Relaxed surfaces of CuMn2GaO6 (C2/c)

Miller indices refer to the conventional cell with roughly a = 5.2 Å, b = 8.7 Å, c = 10.4 Å, beta = 106.4°. A slab's termination, or an adsorbate's site, needn't be the most stable one. Unless it was free, the lattice is the bulk crystal's, which may come from another functional.

A (001) slab with CO added as an adsorbate (1 C, 4 Cu, 4 Ga, 8 Mn and 25 O atoms), relaxed in r2SCAN+U with the first 13 atoms held:
42
Lattice="5.1711 0 0 0 8.7021 0 0 0 24.2147" pbc="T T F"
Cu 1.485 0.526 6.156
O 5.066 0.402 7.301
O 2.293 1.886 7.412
O 4.905 3.407 7.449
O 2.253 4.765 7.376
O 4.937 6.247 7.442
O 2.306 7.764 7.436
Mn 3.199 3.358 8.282
Ga 3.178 6.248 8.307
Mn 3.181 0.489 8.432
Mn 0.624 4.829 8.366
Mn 0.601 7.688 8.353
Ga 0.562 1.929 8.461
O 3.988 1.948 9.325
O 1.439 6.241 9.318
O 1.566 3.46 9.377
O 3.966 4.772 9.371
O 4.151 7.795 9.383
O 1.251 0.382 9.497
Cu 2.641 4.386 10.83
Cu 5.11 8.678 10.889
O 1.316 4.001 12.189
O 0.996 0.912 12.332
O 3.584 5.277 12.334
O 3.728 2.427 12.396
O 1.116 6.846 12.392
O 3.779 8.319 12.355
Ga 1.982 2.455 13.271
Mn 4.55 3.882 13.291
Mn 1.949 5.389 13.343
Mn 4.531 1.023 13.427
Ga 4.56 6.823 13.43
Mn 1.938 8.252 13.35
O 2.834 0.968 14.266
O 0.269 2.493 14.273
O 0.272 5.294 14.269
O 2.794 6.827 14.264
O 0.311 8.319 14.339
O 2.598 3.976 14.416
Cu 1.199 3.924 15.766
C 0.757 3.808 17.459
O 0.468 3.724 18.553

A (001) slab (4 Cu, 4 Ga, 8 Mn and 24 O atoms), relaxed in r2SCAN+U with the first 13 atoms held:
40
Lattice="5.1711 0 0 0 8.7021 0 0 0 24.2147" pbc="T T F"
Cu 1.485 0.526 6.156
O 5.066 0.402 7.301
O 2.293 1.886 7.412
O 4.905 3.407 7.449
O 2.253 4.765 7.376
O 4.937 6.247 7.442
O 2.306 7.764 7.436
Mn 3.199 3.358 8.282
Ga 3.178 6.248 8.307
Mn 3.181 0.489 8.432
Mn 0.624 4.829 8.366
Mn 0.601 7.688 8.353
Ga 0.562 1.929 8.461
O 3.988 1.946 9.325
O 1.439 6.243 9.319
O 1.565 3.459 9.378
O 3.965 4.771 9.371
O 4.151 7.796 9.383
O 1.252 0.384 9.497
Cu 2.635 4.388 10.83
Cu 5.11 8.682 10.887
O 1.322 3.983 12.22
O 1.01 0.907 12.339
O 3.594 5.272 12.335
O 3.783 8.298 12.346
O 3.757 2.421 12.39
O 1.135 6.825 12.401
Ga 2.014 2.437 13.256
Mn 4.566 3.877 13.283
Mn 4.547 1.008 13.434
Mn 1.973 5.38 13.365
Ga 4.566 6.821 13.412
Mn 1.949 8.239 13.353
O 2.841 0.959 14.267
O 0.282 2.48 14.303
O 0.268 5.303 14.281
O 2.809 6.821 14.276
O 0.32 8.305 14.342
O 2.68 3.962 14.416
Cu 1.091 3.838 15.563

A (001) slab with H2O added as an adsorbate (4 Cu, 4 Ga, 2 H, 8 Mn and 25 O atoms), relaxed in r2SCAN+U with the first 13 atoms held:
43
Lattice="5.1711 0 0 0 8.7021 0 0 0 24.2147" pbc="T T F"
Cu 1.485 0.526 6.156
O 5.066 0.402 7.301
O 2.293 1.886 7.412
O 4.905 3.407 7.449
O 2.253 4.765 7.376
O 4.937 6.247 7.442
O 2.306 7.764 7.436
Mn 3.199 3.358 8.282
Ga 3.178 6.248 8.307
Mn 3.181 0.489 8.432
Mn 0.624 4.829 8.366
Mn 0.601 7.688 8.353
Ga 0.562 1.929 8.461
O 3.986 1.952 9.321
O 1.44 6.239 9.325
O 1.567 3.464 9.38
O 3.959 4.775 9.377
O 4.15 7.787 9.383
O 1.246 0.382 9.495
Cu 2.629 4.418 10.836
Cu 5.166 8.602 10.901
O 1.297 3.95 12.179
O 3.795 2.334 12.325
O 1.014 0.798 12.357
O 3.556 5.183 12.408
O 3.939 8.212 12.369
O 1.107 6.714 12.531
Ga 1.987 2.359 12.994
Mn 4.531 0.977 13.413
Mn 4.541 3.797 13.354
Mn 2.006 8.127 13.403
Mn 1.918 5.263 13.474
Ga 4.534 6.679 13.463
O 0.286 2.379 14.24
O 2.851 0.973 14.257
O 0.242 5.188 14.327
O 2.617 3.724 14.413
O 2.818 6.681 14.364
O 0.116 8.305 14.56
H 0.263 8.604 15.484
Cu 1.854 2.428 15.601
O 1.119 1.236 16.731
H 1.811 0.714 17.154

A (001) slab with H2O added as an adsorbate (4 Cu, 4 Ga, 2 H, 8 Mn and 25 O atoms), relaxed in r2SCAN+U with the first 13 atoms held:
43
Lattice="5.1711 0 0 0 8.7021 0 0 0 24.2147" pbc="T T F"
Cu 1.485 0.526 6.156
O 5.066 0.402 7.301
O 2.293 1.886 7.412
O 4.905 3.407 7.449
O 2.253 4.765 7.376
O 4.937 6.247 7.442
O 2.306 7.764 7.436
Mn 3.199 3.358 8.282
Ga 3.178 6.248 8.307
Mn 3.181 0.489 8.432
Mn 0.624 4.829 8.366
Mn 0.601 7.688 8.353
Ga 0.562 1.929 8.461
O 3.987 1.946 9.322
O 1.439 6.244 9.32
O 1.569 3.462 9.379
O 3.967 4.773 9.371
O 4.149 7.789 9.382
O 1.254 0.379 9.494
Cu 2.659 4.408 10.848
Cu 5.132 8.61 10.89
O 1.339 3.948 12.208
O 1.06 0.8 12.308
O 3.805 2.345 12.365
O 3.605 5.203 12.403
O 3.825 8.198 12.382
O 1.171 6.74 12.451
Ga 2.019 2.365 13.075
Mn 4.584 0.948 13.413
Mn 4.582 3.806 13.359
Mn 2.008 8.149 13.365
Mn 1.969 5.286 13.454
Ga 4.602 6.725 13.463
O 0.332 2.365 14.247
O 2.884 0.919 14.266
O 0.288 5.223 14.308
O 2.831 6.756 14.338
O 2.697 3.814 14.433
O 0.364 8.273 14.402
Cu 1.97 2.606 15.672
H 0.883 0.512 15.94
O 1.269 1.068 16.662
H 1.983 0.527 17.017

A (001) slab (4 Cu, 4 Ga, 8 Mn and 24 O atoms), relaxed in r2SCAN+U with the first 13 atoms held:
40
Lattice="5.1711 0 0 0 8.7021 0 0 0 24.2147" pbc="T T F"
Cu 1.485 0.526 6.156
O 5.066 0.402 7.301
O 2.293 1.886 7.412
O 4.905 3.407 7.449
O 2.253 4.765 7.376
O 4.937 6.247 7.442
O 2.306 7.764 7.436
Mn 3.199 3.358 8.282
Ga 3.178 6.248 8.307
Mn 3.181 0.489 8.432
Mn 0.624 4.829 8.366
Mn 0.601 7.688 8.353
Ga 0.562 1.929 8.461
O 3.986 1.946 9.323
O 1.44 6.244 9.319
O 1.569 3.461 9.376
O 3.971 4.774 9.368
O 4.149 7.791 9.386
O 1.249 0.379 9.501
Cu 2.657 4.404 10.834
Cu 5.12 8.605 10.901
O 1.326 3.904 12.183
O 1.061 0.764 12.333
O 3.826 2.272 12.393
O 3.618 5.157 12.386
O 1.182 6.71 12.436
O 3.811 8.176 12.406
Ga 2.024 2.327 12.982
Mn 4.587 3.753 13.379
Mn 1.981 5.235 13.44
Ga 4.599 6.667 13.444
Mn 1.99 8.092 13.398
Mn 4.59 0.877 13.474
O 2.871 0.865 14.34
O 0.336 2.306 14.306
O 0.296 5.169 14.293
O 2.828 6.692 14.331
O 2.72 3.776 14.385
O 0.36 8.182 14.378
Cu 1.997 2.311 15.464
